Relaxed structures: Fm-3m Ag(111) on C2/m NbTe2(20-1)

20 cells of Ag(111) on 4 of NbTe2(20-1), with [10-1] along [132]; the film is strained by +2.6% and −3.3% in the plane and +0.4% along its normal. The learned potential PET-MAD placed the film on the substrate, for up to three pairs of terminations. DFT then relaxed up to 6 Å on each side of the interface, with the rest of the substrate held and the rest of the film rigid, and the same atoms of each slab alone.

The interface (Ag100Nb24Te48), relaxed in r2SCAN+rVV10:
172
Lattice="5.5174 9.7356 0 -9.1957 9.7356 0 0 0 35.84" pbc="T T F"
Te -7.357 8.593 6.631
Te -3.679 8.593 6.631
Te 0 8.593 6.631
Te 3.678 8.593 6.631
Te -1.844 5.496 6.668
Te 1.834 5.496 6.668
Te -3.683 15.231 6.668
Te -0.005 15.231 6.668
Te -0.004 2.143 7.156
Te -5.521 11.879 7.156
Te -1.843 11.879 7.156
Te 1.835 11.879 7.156
Nb -5.515 9.268 8.547
Nb -1.837 9.268 8.547
Nb 1.841 9.268 8.547
Nb -3.676 19.003 8.547
Nb -3.685 6.5 8.595
Nb -0.006 6.5 8.595
Nb 3.672 6.5 8.595
Nb -1.846 16.235 8.595
Nb -1.843 3.723 8.667
Nb 1.836 3.723 8.667
Nb -3.682 13.459 8.667
Nb -0.003 13.459 8.667
Te -7.361 10.85 10.022
Te -3.682 10.85 10.022
Te -0.004 10.85 10.022
Te 3.674 10.85 10.022
Te -5.521 7.465 10.513
Te -1.843 7.465 10.513
Te 1.836 7.465 10.513
Te -3.682 17.201 10.513
Te -3.681 4.408 10.57
Te -0.003 4.408 10.57
Te -5.52 14.144 10.57
Te -1.842 14.144 10.57
Te -0.031 1.94 13.329
Te -1.848 11.646 13.327
Te -5.558 11.655 13.31
Te 1.845 11.668 13.341
Te -7.38 8.62 13.371
Te -3.695 8.601 13.409
Te -0.002 8.617 13.427
Te 3.671 8.63 13.372
Te -3.688 14.956 13.821
Te -1.849 5.214 13.892
Te 1.81 5.223 13.856
Te 0.008 14.951 13.857
Nb -7.39 12.383 15.228
Nb -3.716 12.379 15.194
Nb -0.005 12.379 15.227
Nb -1.847 2.648 15.266
Nb 3.676 6.795 15.313
Nb -5.57 9.579 15.311
Nb -1.873 9.565 15.331
Nb 1.883 9.6 15.33
Nb -1.842 16.524 15.318
Nb -3.692 19.346 15.315
Nb -3.685 6.793 15.38
Nb -0.016 6.794 15.375
Te -3.714 4.212 16.829
Te 0.015 4.214 16.834
Te -5.513 13.957 16.766
Te -1.874 13.95 16.763
Te 1.859 7.471 17.24
Te -7.362 10.598 17.235
Te -3.705 10.614 17.205
Te -0.009 10.596 17.223
Te -3.683 17.201 17.209
Te -5.55 7.476 17.253
Te -1.85 7.479 17.3
Te 3.688 10.591 17.271
Ag 1.04 4.312 19.72
Ag -5.194 14.046 19.683
Ag -2.184 14.036 19.682
Ag 0.782 14.034 19.712
Ag -1.847 4.306 19.776
Ag -0.301 1.882 19.878
Ag -6.336 6.736 19.899
Ag -3.404 6.746 19.891
Ag 2.448 6.743 19.905
Ag -0.489 6.752 19.899
Ag -7.918 9.181 19.897
Ag -4.973 9.188 19.887
Ag -2.045 9.196 19.899
Ag 0.891 9.192 19.899
Ag 3.841 9.179 19.914
Ag -6.561 11.629 19.872
Ag -3.61 11.637 19.879
Ag -0.653 11.63 19.873
Ag 2.289 11.619 19.881
Ag -3.78 16.472 19.903
Ag 2.578 5.05 22.128
Ag -3.666 14.778 22.115
Ag -0.719 14.784 22.129
Ag -0.177 0.204 22.207
Ag -1.749 2.649 22.197
Ag 1.187 2.651 22.181
Ag -3.302 5.063 22.16
Ag -0.361 5.063 22.16
Ag -4.862 7.504 22.212
Ag -1.934 7.51 22.221
Ag 1.002 7.508 22.211
Ag 3.955 7.495 22.207
Ag -6.431 9.943 22.203
Ag -3.498 9.95 22.207
Ag 2.383 9.946 22.21
Ag -0.562 9.951 22.209
Ag -5.071 12.388 22.169
Ag -2.119 12.387 22.169
Ag 0.827 12.388 22.182
Ag -2.288 17.231 22.205
Ag -3.204 3.42 24.529
Ag -0.261 3.42 24.529
Ag -4.767 5.854 24.529
Ag -1.824 5.854 24.529
Ag 1.118 5.854 24.529
Ag -6.33 8.288 24.529
Ag -3.388 8.288 24.529
Ag -0.445 8.288 24.529
Ag 2.498 8.288 24.529
Ag -7.893 10.722 24.529
Ag -4.951 10.722 24.529
Ag -2.008 10.722 24.529
Ag 0.935 10.722 24.529
Ag 3.877 10.722 24.529
Ag -6.514 13.156 24.529
Ag -3.572 13.156 24.529
Ag -0.629 13.156 24.529
Ag -5.135 15.59 24.529
Ag -2.192 15.59 24.529
Ag -3.755 18.023 24.529
Ag -0.162 1.746 26.878
Ag -1.726 4.18 26.878
Ag 1.217 4.18 26.878
Ag -6.231 6.614 26.878
Ag -3.289 6.614 26.878
Ag -0.346 6.614 26.878
Ag 2.596 6.614 26.878
Ag -7.795 9.048 26.878
Ag -4.852 9.048 26.878
Ag -1.91 9.048 26.878
Ag 1.033 9.048 26.878
Ag 3.976 9.048 26.878
Ag -6.415 11.482 26.878
Ag -3.473 11.482 26.878
Ag -0.53 11.482 26.878
Ag 2.413 11.482 26.878
Ag -5.036 13.916 26.878
Ag -2.093 13.916 26.878
Ag 0.849 13.916 26.878
Ag -3.657 16.35 26.878
Ag -0.065 0.08 29.249
Ag -1.629 2.514 29.249
Ag 1.314 2.514 29.249
Ag -3.192 4.948 29.249
Ag -0.249 4.948 29.249
Ag 2.693 4.948 29.249
Ag -4.755 7.382 29.249
Ag -1.813 7.382 29.249
Ag 1.13 7.382 29.249
Ag 4.073 7.382 29.249
Ag -6.319 9.816 29.249
Ag -3.376 9.816 29.249
Ag -0.433 9.816 29.249
Ag 2.509 9.816 29.249
Ag -4.939 12.25 29.249
Ag -1.997 12.25 29.249
Ag 0.946 12.25 29.249
Ag -3.56 14.684 29.249
Ag -0.617 14.684 29.249
Ag -2.18 17.118 29.249

The strained slab of Fm-3m Ag(111) alone (Ag100), relaxed in r2SCAN+rVV10:
100
Lattice="5.5174 9.7356 0 -9.1957 9.7356 0 0 0 23.04" pbc="T T F"
Ag -0.279 1.98 6.845
Ag -1.843 4.413 6.845
Ag 1.1 4.413 6.845
Ag -6.349 6.847 6.845
Ag -3.406 6.846 6.845
Ag -0.463 6.847 6.845
Ag 2.48 6.847 6.845
Ag -7.912 9.281 6.845
Ag -4.969 9.281 6.845
Ag -2.027 9.28 6.845
Ag 0.916 9.281 6.845
Ag 3.858 9.281 6.845
Ag -6.532 11.715 6.845
Ag -3.589 11.714 6.845
Ag -0.648 11.715 6.845
Ag 2.295 11.715 6.845
Ag -5.153 14.149 6.845
Ag -2.211 14.149 6.845
Ag 0.732 14.148 6.845
Ag -3.774 16.583 6.845
Ag -0.175 0.301 9.185
Ag -1.737 2.735 9.185
Ag 1.205 2.735 9.185
Ag -3.301 5.169 9.185
Ag -0.358 5.169 9.185
Ag 2.584 5.169 9.185
Ag -4.864 7.603 9.185
Ag -1.922 7.603 9.185
Ag 1.021 7.603 9.185
Ag 3.964 7.603 9.185
Ag -6.427 10.037 9.185
Ag -3.485 10.037 9.185
Ag -0.542 10.037 9.185
Ag 2.4 10.037 9.186
Ag -5.048 12.471 9.185
Ag -2.106 12.471 9.185
Ag 0.837 12.471 9.186
Ag -3.669 14.905 9.185
Ag -0.726 14.905 9.185
Ag -2.289 17.339 9.185
Ag -3.192 3.503 11.519
Ag -0.249 3.503 11.519
Ag -4.755 5.937 11.519
Ag -1.812 5.937 11.519
Ag 1.13 5.937 11.519
Ag -6.318 8.371 11.519
Ag -3.376 8.371 11.519
Ag -0.433 8.371 11.519
Ag 2.51 8.371 11.519
Ag -7.881 10.805 11.519
Ag -4.939 10.805 11.519
Ag -1.996 10.805 11.519
Ag 0.947 10.805 11.519
Ag 3.889 10.805 11.519
Ag -6.502 13.239 11.519
Ag -3.559 13.239 11.519
Ag -0.617 13.239 11.519
Ag -5.123 15.673 11.519
Ag -2.18 15.673 11.519
Ag -3.743 18.107 11.519
Ag -0.15 1.83 13.869
Ag -1.714 4.264 13.869
Ag 1.229 4.264 13.869
Ag -6.22 6.697 13.869
Ag -3.277 6.697 13.869
Ag -0.334 6.697 13.869
Ag 2.608 6.697 13.869
Ag -7.783 9.131 13.869
Ag -4.84 9.131 13.869
Ag -1.898 9.131 13.869
Ag 1.045 9.131 13.869
Ag 3.988 9.131 13.869
Ag -6.403 11.565 13.869
Ag -3.461 11.565 13.869
Ag -0.518 11.565 13.869
Ag 2.424 11.565 13.869
Ag -5.024 13.999 13.869
Ag -2.081 13.999 13.869
Ag 0.861 13.999 13.869
Ag -3.645 16.433 13.869
Ag -0.053 0.164 16.24
Ag -1.617 2.598 16.24
Ag 1.326 2.598 16.24
Ag -3.18 5.032 16.24
Ag -0.237 5.032 16.24
Ag 2.705 5.032 16.24
Ag -4.743 7.465 16.24
Ag -1.801 7.465 16.24
Ag 1.142 7.466 16.24
Ag 4.085 7.465 16.24
Ag -6.306 9.899 16.24
Ag -3.364 9.899 16.24
Ag -0.421 9.899 16.24
Ag 2.521 9.899 16.24
Ag -4.927 12.333 16.24
Ag -1.985 12.333 16.24
Ag 0.958 12.333 16.24
Ag -3.548 14.767 16.24
Ag -0.605 14.767 16.24
Ag -2.168 17.201 16.24
